Relaxed structures from a DFT study of an adatom of H on free-standing monolayer WS2 (2H) under 2% biaxial tension

They can include metastable forms and reference structures, such as a clean host or a free molecule. Learned potentials proposed many of the starting structures, and made any amorphous part.

A slab (HS72W36, charge -1, net moment 2 μB), relaxed in r2SCAN+rVV10:
109
Lattice="19.4003 0 0 -9.7001 16.8011 0 0 0 19" pbc="T T F"
S 0.015 1.891 7.36
S 3.244 1.872 7.367
S 6.472 1.869 7.362
S 9.7 1.869 7.362
S 12.929 1.872 7.367
S 16.159 1.89 7.36
S -1.614 4.675 7.365
S 1.625 4.677 7.363
S 4.856 4.669 7.362
S 8.086 4.668 7.361
S 11.317 4.669 7.362
S 14.548 4.676 7.362
S -3.23 7.472 7.359
S 0.003 7.472 7.36
S 3.236 7.469 7.36
S 6.47 7.465 7.362
S 9.703 7.465 7.362
S 12.937 7.468 7.36
S -4.844 10.267 7.36
S -1.614 10.268 7.358
S 1.617 10.267 7.36
S 4.848 10.26 7.363
S 8.086 10.26 7.367
S 11.324 10.26 7.363
S 6.456 13.047 7.36
S 9.717 13.048 7.36
S -6.458 13.065 7.365
S -3.227 13.067 7.36
S 0 13.067 7.36
S 3.231 13.065 7.366
S -8.055 15.867 7.36
S -4.837 15.869 7.363
S -1.613 15.868 7.36
S 1.61 15.868 7.363
S 4.828 15.867 7.36
S 8.087 15.869 7.436
W 0.083 0.048 8.903
W 3.253 0.002 8.904
W 6.476 0.002 8.9
W 9.697 0.002 8.9
W 12.92 0.001 8.904
W 16.09 0.047 8.903
W -1.614 2.81 8.902
W 1.629 2.816 8.904
W 4.859 2.805 8.901
W 8.086 2.803 8.9
W 11.314 2.805 8.901
W 14.545 2.815 8.904
W -3.232 5.609 8.899
W 0.005 5.61 8.899
W 3.241 5.606 8.9
W 6.471 5.601 8.9
W 9.702 5.601 8.9
W 12.932 5.606 8.9
W -4.847 8.402 8.898
W -1.614 8.404 8.897
W 1.619 8.402 8.898
W 4.851 8.396 8.9
W 8.086 8.394 8.901
W 11.322 8.396 8.9
W -6.458 11.196 8.899
W -3.228 11.201 8.897
W 0.001 11.201 8.898
W 3.23 11.196 8.9
W 6.461 11.187 8.904
W 9.711 11.188 8.904
W 8.086 13.91 8.903
W -8.073 13.998 8.902
W -4.839 13.999 8.9
W -1.613 14.001 8.898
W 1.612 13.999 8.9
W 4.846 13.998 8.903
S 8.087 15.869 10.285
S 0.015 1.899 10.445
S 3.247 1.874 10.439
S 6.474 1.869 10.439
S 9.699 1.869 10.438
S 12.926 1.874 10.439
S 16.158 1.898 10.445
S -1.614 4.678 10.435
S 1.625 4.681 10.439
S 4.856 4.671 10.439
S 8.086 4.668 10.439
S 11.317 4.671 10.438
S 14.548 4.681 10.438
S -3.23 7.473 10.436
S 0.002 7.473 10.437
S 3.235 7.469 10.438
S 6.469 7.464 10.439
S 9.704 7.464 10.439
S 12.938 7.469 10.438
S -4.843 10.266 10.437
S -1.614 10.268 10.436
S 1.615 10.266 10.437
S 4.844 10.258 10.439
S 8.086 10.256 10.439
S 11.329 10.258 10.439
S 6.449 13.043 10.447
S 9.724 13.044 10.446
S -6.455 13.063 10.435
S -3.226 13.065 10.437
S -0.001 13.065 10.437
S 3.228 13.064 10.436
S -8.048 15.863 10.446
S -4.833 15.866 10.439
S -1.614 15.867 10.438
S 1.606 15.866 10.439
S 4.821 15.863 10.446
H 8.086 15.868 11.642

A slab (HS72W36, charge -1), relaxed in HSE06:
109
Lattice="19.3326 0 0 -9.6663 16.7425 0 0 0 19" pbc="T T F"
S 3.222 1.906 7.357
S 6.456 1.867 7.387
S 9.677 1.861 7.405
S 12.897 1.86 7.422
S 16.121 1.857 7.437
S -1.607 4.637 7.438
S 1.605 4.65 7.417
S 4.836 4.666 7.396
S 8.062 4.66 7.405
S 11.285 4.655 7.418
S 14.506 4.65 7.43
S -3.222 7.441 7.431
S -0.003 7.438 7.426
S 3.219 7.445 7.414
S 6.445 7.447 7.413
S 9.671 7.449 7.422
S 12.891 7.447 7.43
S -4.843 10.242 7.438
S -1.615 10.229 7.426
S 1.609 10.23 7.419
S 4.832 10.233 7.42
S 8.055 10.236 7.427
S 11.28 10.243 7.438
S -3.225 13.017 7.416
S 0.003 13.016 7.413
S 3.223 13.02 7.42
S 6.446 13.023 7.432
S -4.792 15.789 7.356
S -1.596 15.806 7.396
S 1.617 15.81 7.413
S 4.837 15.81 7.427
S 0 1.826 7.461
S -6.474 13.039 7.461
S 9.674 13.037 7.467
S -8.092 15.791 7.46
S 8.072 15.811 7.466
W 3.26 0.019 8.811
W 6.451 -0.001 8.916
W 9.668 -0.001 8.942
W 1.632 2.787 8.948
W 4.836 2.797 8.915
W 8.06 2.793 8.932
W 3.224 5.582 8.944
W 6.444 5.582 8.942
W -4.824 13.972 8.947
W -1.608 13.952 8.944
W 11.28 2.791 8.951
W 14.503 2.789 8.966
W 17.724 2.781 8.983
W -3.218 5.58 8.968
W 0.005 5.58 8.964
W 9.668 5.583 8.951
W 12.891 5.582 8.962
W -4.832 8.375 8.968
W -1.61 8.372 8.965
W 1.611 8.371 8.957
W 4.831 8.37 8.952
W 8.051 8.37 8.957
W 11.278 8.375 8.966
W -3.22 11.166 8.963
W 0 11.161 8.956
W 3.219 11.159 8.956
W 6.438 11.159 8.964
W 9.659 11.153 8.974
W 12.882 11.169 8.983
W 4.827 13.948 8.963
W 8.039 13.942 8.99
W 1.609 13.95 8.952
W 11.249 13.975 9.048
W 3.219 16.74 8.957
W 6.433 16.741 8.974
W 9.671 16.708 9.048
S 3.236 1.805 10.441
S -4.872 15.85 10.442
S 0.022 1.879 10.521
S 6.441 1.858 10.452
S 9.661 1.86 10.478
S 12.883 1.859 10.493
S 16.105 1.858 10.513
S 1.627 4.643 10.487
S 4.834 4.639 10.474
S 8.053 4.646 10.478
S 11.275 4.649 10.49
S -1.605 4.652 10.506
S 14.499 4.651 10.501
S -3.22 7.442 10.503
S 0.005 7.441 10.499
S 3.224 7.436 10.488
S 6.44 7.434 10.487
S 9.662 7.437 10.493
S 12.889 7.441 10.501
S -4.828 10.236 10.506
S -1.608 10.235 10.499
S 1.61 10.23 10.494
S 4.825 10.224 10.494
S 8.043 10.22 10.502
S 11.273 10.228 10.513
S -6.416 13.032 10.52
S -3.22 13.039 10.486
S -0.003 13.025 10.488
S 3.212 13.018 10.494
S 6.422 13.009 10.512
S 9.633 12.99 10.533
S -1.62 15.818 10.473
S 1.603 15.812 10.487
S 4.816 15.807 10.502
S 8.011 15.8 10.532
S -8.261 15.694 10.79
H 10.097 15.134 11.644

A slab (HS72W36, charge -2, net moment 3 μB), relaxed in r2SCAN+rVV10:
109
Lattice="19.4003 0 0 -9.7001 16.8011 0 0 0 19" pbc="T T F"
S 0.009 1.917 7.383
S 3.241 1.871 7.411
S 6.469 1.868 7.407
S 9.702 1.868 7.406
S 12.932 1.87 7.411
S 16.165 1.908 7.387
S -1.615 4.679 7.409
S 1.623 4.68 7.405
S 4.852 4.668 7.406
S 8.085 4.668 7.407
S 11.319 4.668 7.406
S 14.548 4.678 7.404
S -3.232 7.473 7.403
S 0.001 7.473 7.403
S 3.232 7.47 7.404
S 6.468 7.467 7.406
S 9.702 7.467 7.406
S 12.938 7.469 7.403
S -4.844 10.266 7.403
S -1.616 10.268 7.404
S 1.613 10.266 7.403
S 4.843 10.258 7.404
S 8.085 10.262 7.41
S 11.325 10.259 7.404
S 6.43 13.038 7.382
S 9.738 13.043 7.387
S -6.455 13.063 7.408
S -3.228 13.066 7.403
S -0.003 13.066 7.403
S 3.225 13.063 7.408
S -8.038 15.851 7.387
S -4.836 15.867 7.404
S -1.614 15.866 7.404
S 1.607 15.867 7.404
S 4.814 15.851 7.386
S 8.092 15.867 7.52
W 6.476 -0.001 8.944
W 9.695 0 8.944
W 0.148 0.091 8.943
W 16.034 0.076 8.941
W -1.614 2.813 8.944
W 1.615 2.821 8.946
W 4.855 2.803 8.945
W 8.086 2.799 8.944
W 11.316 2.802 8.944
W 14.558 2.817 8.946
W -3.234 5.611 8.943
W 0.004 5.613 8.944
W 3.238 5.608 8.944
W 6.467 5.603 8.944
W 9.704 5.602 8.944
W 12.933 5.607 8.943
W -4.847 8.403 8.943
W -1.615 8.404 8.942
W 1.617 8.402 8.943
W 4.848 8.395 8.944
W 8.085 8.398 8.944
W 11.323 8.396 8.943
W -6.458 11.194 8.943
W -3.231 11.201 8.942
W -0.001 11.2 8.942
W 3.226 11.194 8.943
W 6.45 11.196 8.945
W 9.718 11.196 8.945
W 8.078 13.835 8.941
W -8.07 13.995 8.944
W -4.838 13.999 8.943
W -1.615 14 8.943
W 1.609 13.998 8.943
W 4.842 13.995 8.943
W -6.451 16.79 8.946
W 3.224 16.788 8.945
S 8.093 15.866 10.26
S 0.008 1.921 10.506
S 3.242 1.872 10.481
S 6.47 1.867 10.482
S 9.702 1.867 10.482
S 12.93 1.87 10.479
S 16.165 1.911 10.5
S -1.615 4.681 10.478
S 1.623 4.683 10.484
S 4.852 4.669 10.482
S 8.085 4.668 10.48
S 11.319 4.669 10.481
S 14.548 4.681 10.483
S -3.231 7.474 10.482
S 0.001 7.474 10.482
S 3.232 7.47 10.483
S 6.468 7.467 10.482
S 9.703 7.467 10.481
S 12.938 7.47 10.482
S -4.844 10.266 10.482
S -1.616 10.268 10.48
S 1.613 10.266 10.482
S 4.841 10.257 10.483
S 8.085 10.261 10.48
S 11.328 10.258 10.483
S 6.427 13.037 10.505
S 9.74 13.041 10.501
S -6.454 13.062 10.478
S -3.227 13.065 10.482
S -0.003 13.065 10.482
S 3.224 13.062 10.477
S -8.035 15.848 10.503
S 4.811 15.849 10.501
S -4.834 15.866 10.484
S -1.614 15.865 10.483
S 1.605 15.865 10.483
H 8.086 15.868 11.618

A slab (HS72W36, charge -2, net moment 1 μB), relaxed in r2SCAN+rVV10:
109
Lattice="19.4003 0 0 -9.7001 16.8011 0 0 0 19" pbc="T T F"
S 0.019 1.894 7.37
S 3.247 1.872 7.381
S 6.476 1.868 7.377
S 9.704 1.868 7.377
S 12.932 1.872 7.381
S 16.161 1.894 7.369
S -1.61 4.676 7.38
S 1.628 4.676 7.377
S 4.86 4.668 7.377
S 8.09 4.667 7.377
S 11.32 4.668 7.377
S 14.552 4.677 7.377
S -3.227 7.471 7.375
S 0.007 7.471 7.375
S 3.239 7.467 7.375
S 6.472 7.463 7.377
S 9.708 7.463 7.377
S 12.941 7.467 7.375
S -4.839 10.265 7.375
S -1.61 10.267 7.374
S 1.619 10.264 7.375
S 4.851 10.257 7.377
S 8.09 10.257 7.38
S 11.329 10.257 7.378
S 6.456 13.043 7.373
S 9.724 13.044 7.373
S -6.452 13.063 7.378
S -3.223 13.065 7.375
S 0.003 13.065 7.375
S 3.231 13.063 7.378
S -8.049 15.863 7.371
S -4.833 15.867 7.378
S -1.61 15.868 7.376
S 1.613 15.867 7.378
S 4.828 15.863 7.37
S 8.089 15.871 7.45
W 3.254 0 8.915
W 6.48 0.002 8.913
W 9.7 0.002 8.912
W 12.925 0 8.915
W 0.095 0.053 8.909
W 16.083 0.053 8.909
W -1.61 2.807 8.912
W 1.631 2.816 8.915
W 4.862 2.803 8.914
W 8.09 2.801 8.913
W 11.317 2.803 8.914
W 14.549 2.816 8.915
W -3.229 5.609 8.912
W 0.009 5.609 8.912
W 3.244 5.606 8.912
W 6.474 5.598 8.913
W 9.706 5.599 8.913
W 12.936 5.605 8.913
W -4.843 8.4 8.911
W -1.61 8.403 8.911
W 1.623 8.4 8.911
W 4.853 8.393 8.912
W 8.09 8.393 8.913
W 11.327 8.393 8.913
W -6.452 11.196 8.912
W -3.224 11.199 8.911
W 0.004 11.199 8.911
W 3.233 11.195 8.911
W 6.466 11.184 8.915
W 9.713 11.184 8.915
W 8.089 13.904 8.91
W -8.066 13.995 8.912
W -4.836 13.995 8.912
W -1.61 14 8.911
W 1.615 13.996 8.911
W 4.847 13.995 8.911
S 8.089 15.871 10.274
S 3.249 1.873 10.447
S 6.476 1.867 10.449
S 9.704 1.867 10.449
S 12.931 1.873 10.447
S -1.61 4.677 10.443
S 1.627 4.68 10.449
S 4.859 4.669 10.448
S 8.09 4.667 10.449
S 11.321 4.668 10.449
S 14.553 4.68 10.449
S -3.226 7.471 10.448
S 0.006 7.472 10.447
S 3.238 7.468 10.449
S 6.471 7.462 10.448
S 9.709 7.463 10.448
S 12.942 7.468 10.449
S -4.838 10.265 10.447
S -1.61 10.267 10.447
S 1.618 10.264 10.447
S 4.848 10.256 10.448
S 8.089 10.255 10.448
S 11.332 10.256 10.447
S -6.451 13.062 10.445
S -3.223 13.064 10.447
S 0.003 13.064 10.447
S 3.231 13.062 10.444
S -4.83 15.865 10.447
S -1.61 15.866 10.448
S 1.61 15.864 10.447
S 0.018 1.898 10.454
S 16.162 1.898 10.454
S 6.452 13.042 10.451
S 9.728 13.043 10.45
S -8.046 15.86 10.453
S 4.825 15.86 10.454
H 8.086 15.875 11.631

A slab (HS72W36, charge -2, net moment 1 μB), relaxed in r2SCAN+rVV10:
109
Lattice="19.4003 0 0 -9.7001 16.8011 0 0 0 19" pbc="T T F"
S 0.001 1.838 7.45
S 3.235 1.9 7.359
S 6.478 1.873 7.385
S 9.71 1.868 7.403
S 12.942 1.866 7.418
S 16.178 1.862 7.431
S -1.611 4.653 7.434
S 1.614 4.662 7.414
S 4.852 4.679 7.394
S 8.089 4.674 7.404
S 11.325 4.671 7.415
S 14.557 4.667 7.425
S -3.232 7.467 7.427
S -0.002 7.465 7.422
S 3.231 7.469 7.412
S 6.469 7.472 7.411
S 9.705 7.475 7.419
S 12.937 7.473 7.425
S -4.859 10.28 7.434
S -1.619 10.265 7.422
S 1.617 10.266 7.417
S 4.851 10.27 7.418
S 8.085 10.271 7.422
S 11.319 10.279 7.432
S -3.236 13.064 7.412
S 0.002 13.063 7.411
S 3.236 13.065 7.417
S 6.473 13.07 7.429
S -4.816 15.851 7.357
S -1.604 15.863 7.395
S 1.624 15.866 7.41
S 4.855 15.866 7.422
S -6.492 13.084 7.451
S 9.711 13.085 7.459
S -8.114 15.851 7.45
S 8.102 15.866 7.457
W 3.267 0.013 8.826
W 6.472 -0.001 8.918
W 9.702 -0.001 8.942
W 1.638 2.79 8.947
W 4.852 2.803 8.918
W 8.087 2.801 8.933
W 11.32 2.801 8.95
W 3.237 5.598 8.944
W 6.466 5.601 8.942
W 9.703 5.602 8.95
W -4.844 14.024 8.945
W -1.615 14.001 8.944
W -1.612 2.789 8.978
W 14.555 2.799 8.963
W -3.229 5.599 8.965
W 0.008 5.599 8.962
W 12.937 5.602 8.959
W -4.849 8.405 8.965
W -1.614 8.401 8.963
W 1.617 8.399 8.956
W 4.85 8.398 8.952
W 8.08 8.4 8.956
W 11.319 8.406 8.963
W -3.23 11.208 8.961
W 0.001 11.2 8.955
W 3.232 11.199 8.955
W 6.465 11.198 8.963
W 9.695 11.195 8.97
W 12.926 11.211 8.978
W 1.616 14.001 8.951
W 4.847 13.999 8.962
W 8.073 13.995 8.987
W 11.296 14.029 9.039
W 3.233 16.798 8.955
W 6.459 16.798 8.969
W 9.71 16.77 9.037
S 3.246 1.814 10.448
S 0.019 1.883 10.521
S 6.465 1.865 10.458
S 9.695 1.867 10.48
S 12.93 1.865 10.493
S 16.164 1.863 10.511
S -1.609 4.666 10.504
S 1.633 4.656 10.488
S 4.851 4.655 10.477
S 8.082 4.661 10.479
S 11.316 4.666 10.491
S 14.551 4.667 10.501
S -3.23 7.468 10.502
S 0.005 7.467 10.5
S 3.235 7.46 10.489
S 6.465 7.46 10.489
S 9.697 7.465 10.493
S 12.934 7.467 10.501
S -4.846 10.275 10.503
S -1.614 10.27 10.499
S 1.617 10.266 10.494
S 4.845 10.262 10.495
S 8.074 10.257 10.504
S 11.313 10.266 10.512
S 9.675 13.044 10.531
S -6.442 13.076 10.52
S -3.233 13.085 10.487
S -0.003 13.072 10.488
S 3.226 13.064 10.494
S 6.45 13.057 10.512
S -4.885 15.902 10.45
S -1.625 15.873 10.476
S 1.611 15.868 10.488
S 4.837 15.864 10.503
S 8.049 15.857 10.531
S -8.265 15.765 10.763
H 10.148 15.201 11.643

A slab (HS72W36, charge +1), relaxed in HSE06:
109
Lattice="19.3326 0 0 -9.6663 16.7425 0 0 0 19" pbc="T T F"
S -0.021 1.864 7.345
S 3.222 1.864 7.345
S 6.438 1.856 7.346
S 9.657 1.856 7.339
S 12.876 1.856 7.339
S 16.095 1.856 7.346
S -1.626 4.648 7.341
S 1.6 4.643 7.345
S 4.826 4.648 7.341
S 8.047 4.645 7.339
S 11.266 4.644 7.339
S 14.486 4.645 7.339
S -3.234 7.434 7.339
S -0.011 7.435 7.338
S 3.212 7.435 7.338
S 6.434 7.434 7.339
S 9.656 7.432 7.339
S 12.877 7.432 7.339
S -4.843 10.22 7.341
S -1.622 10.225 7.338
S 1.6 10.225 7.337
S 4.823 10.225 7.338
S 8.043 10.22 7.341
S 11.266 10.22 7.346
S -6.451 13.001 7.345
S -3.234 13.016 7.345
S -0.011 13.016 7.338
S 3.211 13.016 7.338
S 6.434 13.016 7.345
S 9.652 13.001 7.345
S -4.83 15.81 7.345
S -1.616 15.807 7.341
S 1.6 15.807 7.339
S 4.817 15.807 7.341
S 8.03 15.81 7.345
S -8.066 15.806 7.407
W 3.266 0.025 8.893
W 19.267 0.025 8.893
W 1.6 2.784 8.885
W 4.828 2.795 8.885
W 8.05 2.787 8.88
W 11.266 2.785 8.877
W 14.483 2.787 8.88
W 17.705 2.795 8.885
W -0.014 5.577 8.878
W 3.214 5.577 8.878
W 6.437 5.576 8.878
W 9.656 5.574 8.877
W 12.877 5.574 8.877
W 16.096 5.576 8.878
W -1.622 8.365 8.876
W 1.6 8.365 8.875
W 4.822 8.365 8.876
W 8.045 8.361 8.878
W 11.266 8.359 8.88
W 14.488 8.361 8.878
W 9.649 11.144 8.885
W 12.884 11.144 8.885
W -3.232 11.151 8.878
W -0.011 11.155 8.875
W 3.211 11.155 8.875
W 6.432 11.151 8.878
W -4.844 13.945 8.885
W -1.618 13.947 8.878
W 1.6 13.946 8.876
W 4.818 13.947 8.878
W 8.044 13.945 8.885
W 11.266 13.882 8.893
W -3.22 16.736 8.885
W -0.008 16.738 8.878
W 3.208 16.738 8.878
W 6.421 16.736 8.885
S -8.066 15.806 10.31
S -0.024 1.881 10.429
S 3.224 1.881 10.429
S 6.444 1.86 10.42
S 9.659 1.855 10.417
S 12.874 1.855 10.417
S 16.089 1.86 10.42
S 8.048 4.647 10.417
S 11.266 4.644 10.415
S 14.485 4.647 10.417
S -1.627 4.656 10.419
S 1.6 4.651 10.416
S 4.828 4.656 10.419
S -3.233 7.435 10.415
S -0.011 7.437 10.414
S 3.211 7.437 10.415
S 6.433 7.435 10.415
S 9.655 7.431 10.417
S 12.878 7.431 10.417
S -4.837 10.215 10.419
S -1.619 10.224 10.414
S 1.6 10.225 10.412
S 4.82 10.224 10.415
S 8.037 10.215 10.419
S 11.266 10.213 10.42
S -6.438 12.991 10.429
S -3.227 13.012 10.416
S -0.009 13.014 10.414
S 3.209 13.014 10.415
S 6.428 13.012 10.416
S 9.638 12.991 10.429
S -4.814 15.804 10.429
S -1.609 15.805 10.419
S 1.6 15.805 10.415
S 4.81 15.805 10.419
S 8.014 15.803 10.429
H -8.068 15.805 11.663

A slab (HS72W36, net moment 1 μB), relaxed in HSE06:
109
Lattice="19.3326 0 0 -9.6663 16.7425 0 0 0 19" pbc="T T F"
S -0.008 1.842 7.447
S 3.219 1.895 7.378
S 6.45 1.863 7.395
S 9.671 1.86 7.403
S 12.891 1.86 7.414
S 16.112 1.859 7.428
S -1.614 4.644 7.429
S 1.602 4.646 7.421
S 14.5 4.649 7.421
S 4.832 4.663 7.4
S 8.057 4.655 7.403
S 11.279 4.652 7.412
S -3.226 7.439 7.424
S -0.006 7.437 7.421
S 3.216 7.441 7.412
S 6.442 7.444 7.408
S 9.667 7.443 7.414
S 12.887 7.442 7.421
S -4.84 10.232 7.428
S -1.617 10.228 7.421
S 1.605 10.228 7.415
S 4.829 10.23 7.413
S 8.053 10.231 7.417
S 11.277 10.233 7.428
S -6.464 13.024 7.446
S -3.231 13.016 7.421
S -0.003 13.016 7.412
S 3.219 13.019 7.413
S 6.443 13.021 7.421
S 9.669 13.024 7.443
S -4.804 15.792 7.378
S -1.601 15.805 7.4
S 1.612 15.808 7.408
S 4.832 15.81 7.417
S 8.059 15.813 7.443
S -8.069 15.804 7.483
W 3.278 0.032 8.874
W 9.667 -0.001 8.941
W 4.836 2.8 8.929
W 8.057 2.792 8.935
W 11.276 2.789 8.946
W 3.222 5.58 8.947
W 6.443 5.582 8.941
W 9.665 5.58 8.946
W 4.829 8.369 8.948
W 1.607 13.949 8.948
W -1.611 13.952 8.947
W -3.212 16.74 8.929
W 1.609 2.785 8.96
W 14.496 2.789 8.958
W 17.717 2.788 8.972
W -0.003 5.58 8.96
W 12.886 5.579 8.955
W 16.107 5.579 8.961
W -1.614 8.369 8.959
W 1.607 8.369 8.953
W 8.051 8.367 8.95
W 11.274 8.368 8.958
W 14.496 8.369 8.961
W -3.224 11.159 8.96
W -0.004 11.159 8.953
W 3.217 11.159 8.95
W 6.437 11.157 8.954
W 9.658 11.15 8.964
W 12.884 11.159 8.972
W 4.826 13.948 8.954
W 8.043 13.945 8.97
W 11.26 13.936 9.011
W -4.838 13.953 8.96
W 3.217 16.74 8.95
W 6.431 16.741 8.964
W 9.644 16.736 9.011
S 3.236 1.848 10.465
S 0 1.878 10.516
S 6.445 1.861 10.465
S 9.662 1.859 10.478
S 12.88 1.858 10.488
S 16.098 1.86 10.503
S 4.836 4.648 10.478
S 8.052 4.647 10.478
S 11.271 4.647 10.486
S 14.493 4.649 10.495
S -1.614 4.654 10.501
S 1.616 4.65 10.491
S -3.225 7.44 10.498
S 0 7.441 10.495
S 3.221 7.438 10.487
S 6.439 7.436 10.484
S 9.66 7.435 10.488
S 12.884 7.436 10.495
S -4.831 10.227 10.501
S -1.611 10.231 10.495
S 1.608 10.23 10.489
S 4.826 10.226 10.488
S 8.042 10.219 10.493
S 11.271 10.221 10.503
S -6.429 13.013 10.516
S -3.22 13.026 10.491
S -0.003 13.022 10.487
S 3.214 13.018 10.488
S 6.427 13.012 10.498
S 9.638 12.99 10.514
S -4.837 15.831 10.465
S -1.612 15.816 10.478
S 1.604 15.811 10.484
S 4.816 15.807 10.493
S 8.013 15.804 10.514
S -8.189 15.735 10.672
H 10.265 15.228 11.622

A slab (HS72W36, charge -1, net moment 2 μB), relaxed in HSE06:
109
Lattice="19.3326 0 0 -9.6663 16.7425 0 0 0 19" pbc="T T F"
S 3.222 1.896 7.388
S 6.452 1.865 7.404
S 9.672 1.861 7.412
S 12.892 1.861 7.422
S 16.115 1.86 7.436
S -1.611 4.644 7.437
S 1.605 4.646 7.431
S 4.834 4.664 7.409
S 8.059 4.655 7.412
S 11.282 4.653 7.42
S 14.502 4.651 7.429
S -3.222 7.44 7.432
S -0.004 7.439 7.429
S 3.218 7.441 7.421
S 6.445 7.445 7.417
S 9.669 7.445 7.422
S 12.89 7.442 7.429
S -4.838 10.234 7.437
S -1.615 10.229 7.429
S 1.608 10.229 7.423
S 4.831 10.232 7.421
S 8.055 10.232 7.426
S 11.28 10.235 7.435
S -3.227 13.018 7.43
S -0.002 13.018 7.42
S 3.221 13.019 7.421
S 6.446 13.023 7.428
S -4.801 15.794 7.387
S -1.599 15.806 7.409
S 1.615 15.81 7.417
S 4.833 15.812 7.426
S -0.006 1.844 7.454
S -6.461 13.025 7.454
S 9.672 13.027 7.45
S -8.061 15.808 7.494
S 8.061 15.815 7.45
W 3.286 0.034 8.883
W 6.457 -0.001 8.936
W 9.669 0 8.947
W 4.838 2.801 8.936
W 8.059 2.793 8.942
W 6.445 5.583 8.947
W 12.885 -0.001 8.955
W 16.099 0 8.969
W 1.612 2.785 8.967
W 11.278 2.791 8.952
W 14.498 2.791 8.963
W 17.719 2.789 8.978
W -3.223 5.581 8.967
W 0 5.581 8.966
W 3.224 5.581 8.954
W 9.667 5.581 8.952
W 12.888 5.581 8.96
W -4.833 8.37 8.966
W -1.612 8.371 8.965
W 1.61 8.37 8.959
W 4.831 8.37 8.953
W 8.053 8.369 8.955
W 11.277 8.37 8.963
W -3.221 11.161 8.966
W -0.001 11.161 8.959
W 3.219 11.16 8.956
W 6.439 11.159 8.959
W 9.661 11.152 8.969
W 12.887 11.16 8.977
W 4.829 13.949 8.959
W 8.045 13.947 8.975
W 11.265 13.937 9.015
W -4.836 13.956 8.966
W -1.609 13.953 8.953
W 1.609 13.951 8.953
W 9.646 16.739 9.015
S 3.239 1.849 10.47
S 0.001 1.879 10.519
S 6.448 1.862 10.469
S 9.664 1.861 10.481
S 12.882 1.859 10.49
S 16.101 1.861 10.505
S 8.055 4.648 10.481
S 11.275 4.649 10.489
S -1.612 4.655 10.504
S 1.619 4.651 10.494
S 4.838 4.65 10.482
S 14.495 4.651 10.497
S -3.221 7.441 10.5
S 0.002 7.443 10.498
S 3.223 7.439 10.489
S 6.443 7.437 10.486
S 9.662 7.437 10.49
S 12.886 7.437 10.497
S -4.83 10.228 10.503
S -1.609 10.232 10.498
S 1.611 10.231 10.492
S 4.828 10.228 10.49
S 8.044 10.22 10.494
S 11.274 10.222 10.505
S -6.427 13.013 10.518
S -3.217 13.028 10.494
S -0.001 13.024 10.489
S 3.216 13.019 10.49
S 6.43 13.014 10.499
S 9.641 12.993 10.514
S -4.832 15.831 10.471
S -1.609 15.816 10.482
S 1.607 15.812 10.486
S 4.818 15.809 10.495
S 8.016 15.804 10.515
S -8.18 15.739 10.671
H 10.265 15.232 11.613

A slab (HS72W36, charge +1), relaxed in rev-vdW-DF2:
109
Lattice="19.4202 0 0 -9.7101 16.8184 0 0 0 19" pbc="T T F"
S -0.011 1.879 7.322
S 3.247 1.88 7.322
S 6.479 1.872 7.324
S 9.712 1.871 7.318
S 12.945 1.871 7.317
S 16.178 1.872 7.324
S -1.623 4.675 7.319
S 1.618 4.671 7.323
S 4.86 4.675 7.319
S 8.095 4.672 7.317
S 11.328 4.672 7.317
S 14.562 4.672 7.317
S -3.238 7.474 7.317
S -0.001 7.474 7.317
S 3.237 7.474 7.317
S 6.475 7.474 7.317
S 9.711 7.472 7.317
S 12.946 7.472 7.317
S -4.854 10.272 7.319
S -1.619 10.278 7.317
S 1.618 10.278 7.316
S 4.856 10.278 7.317
S 8.091 10.272 7.319
S 11.329 10.272 7.324
S -6.47 13.067 7.322
S -3.237 13.081 7.323
S 0 13.082 7.317
S 3.237 13.082 7.317
S 6.474 13.082 7.323
S 9.706 13.067 7.322
S -4.841 15.888 7.322
S -1.613 15.886 7.32
S 1.618 15.885 7.317
S 4.85 15.886 7.319
S 8.077 15.888 7.322
S -8.092 15.884 7.384
W 3.293 0.033 8.887
W 6.486 0.001 8.88
W 9.713 0.003 8.873
W 12.943 0.003 8.873
W 16.171 0.001 8.879
W 19.363 0.033 8.886
W -1.626 2.814 8.879
W 1.618 2.803 8.879
W 4.862 2.814 8.879
W 8.098 2.807 8.875
W 11.328 2.804 8.873
W 14.559 2.807 8.875
W -0.003 5.608 8.873
W 3.24 5.608 8.873
W 6.478 5.608 8.873
W 9.711 5.605 8.872
W 12.946 5.605 8.873
W 16.179 5.608 8.873
W -1.619 8.409 8.871
W 1.618 8.409 8.871
W 4.856 8.409 8.871
W 8.093 8.405 8.873
W 11.329 8.402 8.875
W 14.564 8.405 8.873
W -6.468 11.201 8.88
W -3.236 11.208 8.874
W 0 11.212 8.871
W 3.237 11.212 8.871
W 6.473 11.208 8.873
W 9.705 11.201 8.88
W -4.855 14.016 8.879
W -1.615 14.017 8.874
W 1.618 14.016 8.871
W 4.852 14.017 8.873
W 8.092 14.016 8.879
W 11.328 13.95 8.887
S -8.093 15.885 10.312
S -0.013 1.895 10.44
S 3.25 1.895 10.44
S 6.485 1.875 10.432
S 9.714 1.871 10.429
S 12.943 1.871 10.429
S 16.172 1.875 10.432
S -1.624 4.683 10.43
S 1.618 4.678 10.427
S 4.861 4.683 10.43
S 8.095 4.674 10.429
S 11.328 4.672 10.428
S 14.562 4.674 10.429
S -3.237 7.475 10.427
S 0 7.477 10.426
S 3.237 7.477 10.426
S 6.473 7.475 10.427
S 9.71 7.471 10.429
S 12.947 7.47 10.429
S -4.848 10.267 10.431
S -1.616 10.277 10.426
S 1.619 10.278 10.424
S 4.853 10.277 10.426
S 8.085 10.268 10.43
S 11.328 10.265 10.432
S -6.457 13.057 10.44
S -3.232 13.078 10.427
S 0.002 13.08 10.426
S 3.235 13.08 10.426
S 6.468 13.078 10.427
S 9.694 13.057 10.44
S -4.826 15.882 10.44
S -1.606 15.884 10.431
S 1.618 15.884 10.427
S 4.843 15.884 10.43
S 8.062 15.882 10.44
H -8.094 15.885 11.684
